Relaxed crystal structures

ScBeB (P63/mmc), relaxed in PBEsol:
{"group": "P6_3/mmc", "cell": {"a": 3.49, "c": 6.438}, "sites": [["Sc", "2a", 0, 0, 0], ["Be", "2c", "1/3", "2/3", 0.25], ["B", "2d", "1/3", "2/3", 0.75]]}

ScMgB4 (P6/mmm), relaxed in r2SCAN:
{"group": "P6/mmm", "cell": {"a": 3.112, "c": 14.062}, "sites": [["Sc", "2e", 0, 0, 0.1268], ["Mg", "2e", 0, 0, 0.3745], ["B", "2c", "1/3", "2/3", 0], ["B", "4h", "1/3", "2/3", 0.2489], ["B", "2d", "1/3", "2/3", 0.5]]}

NaScB4 (P6/mmm), relaxed in r2SCAN:
{"group": "P6/mmm", "cell": {"a": 3.111, "c": 7.758}, "sites": [["Sc", "1a", 0, 0, 0], ["Na", "1b", 0, 0, 0.5], ["B", "4h", "1/3", "2/3", 0.2236]]}

CaScB4 (P6/mmm), relaxed in r2SCAN:
{"group": "P6/mmm", "cell": {"a": 3.188, "c": 7.55}, "sites": [["Sc", "1a", 0, 0, 0], ["Ca", "1b", 0, 0, 0.5], ["B", "4h", "1/3", "2/3", 0.2277]]}

ScMgB4 (Immm), relaxed in r2SCAN:
{"group": "Immm", "cell": {"a": 3.114, "b": 5.344, "c": 7.091}, "sites": [["Sc", "2a", 0, 0, 0], ["Mg", "2c", 0.5, 0.5, 0], ["B", "8l", 0, 0.3303, 0.2551]]}

Sc2AlB6 (P6/mmm), relaxed in r2SCAN:
{"group": "P6/mmm", "cell": {"a": 5.351, "c": 3.43}, "sites": [["Al", "1a", 0, 0, 0], ["Sc", "2c", "1/3", "2/3", 0], ["B", "6k", 0.3324, 0, 0.5]]}

ScMgB4 (Pmma), relaxed in r2SCAN:
{"group": "Pmma", "cell": {"a": 5.392, "b": 3.519, "c": 6.193}, "sites": [["Sc", "2e", 0.25, 0, 0.1247], ["Mg", "2e", 0.25, 0, 0.6252], ["B", "4j", 0.5821, 0.5, 0.1257], ["B", "4j", 0.5853, 0.5, 0.6232]]}

ScTiB4 (Pmma), relaxed in PBEsol:
{"group": "Pmma", "cell": {"a": 5.315, "b": 3.326, "c": 6.147}, "sites": [["Sc", "2e", 0.25, 0, 0.1256], ["Ti", "2e", 0.25, 0, 0.6241], ["B", "4j", 0.5853, 0.5, 0.1296], ["B", "4j", 0.5819, 0.5, 0.622]]}

ScMgB4 (Pmmm), relaxed in r2SCAN:
{"group": "Pmmm", "cell": {"a": 3.117, "b": 5.341, "c": 3.524}, "sites": [["Sc", "1a", 0, 0, 0], ["Mg", "1f", 0.5, 0.5, 0], ["B", "2n", 0, 0.3354, 0.5], ["B", "2p", 0.5, 0.17, 0.5]]}

Sc2MgB6 (Pbam), relaxed in r2SCAN:
{"group": "Pbam", "cell": {"a": 8.999, "b": 11.294, "c": 3.521}, "sites": [["Sc", "4g", 0.0567, 0.1276, 0], ["Sc", "4g", 0.1824, 0.4134, 0], ["Mg", "4g", 0.1385, 0.6783, 0], ["B", "4h", 0.024, 0.2882, 0.5], ["B", "4h", 0.0507, 0.5626, 0.5], ["B", "4h", 0.1011, 0.972, 0.5], ["B", "4h", 0.13, 0.8199, 0.5], ["B", "4h", 0.203, 0.2393, 0.5], ["B", "4h", 0.2458, 0.0773, 0.5]]}

Sc2MgB6 (Cmmm), relaxed in r2SCAN:
{"group": "Cmmm", "cell": {"a": 3.126, "b": 16.114, "c": 3.527}, "sites": [["Mg", "2a", 0, 0, 0], ["Sc", "4i", 0, 0.3345, 0], ["B", "4j", 0, 0.1096, 0.5], ["B", "4j", 0, 0.222, 0.5], ["B", "4j", 0, 0.4459, 0.5]]}

Sc2MgB6 (Pmma), relaxed in r2SCAN:
{"group": "Pmma", "cell": {"a": 5.415, "b": 3.52, "c": 9.332}, "sites": [["Mg", "2e", 0.25, 0, 0.0835], ["Sc", "2e", 0.25, 0, 0.4144], ["Sc", "2e", 0.25, 0, 0.7523], ["B", "4j", 0.5847, 0.5, 0.0817], ["B", "4j", 0.5831, 0.5, 0.4155], ["B", "4j", 0.5821, 0.5, 0.752]]}
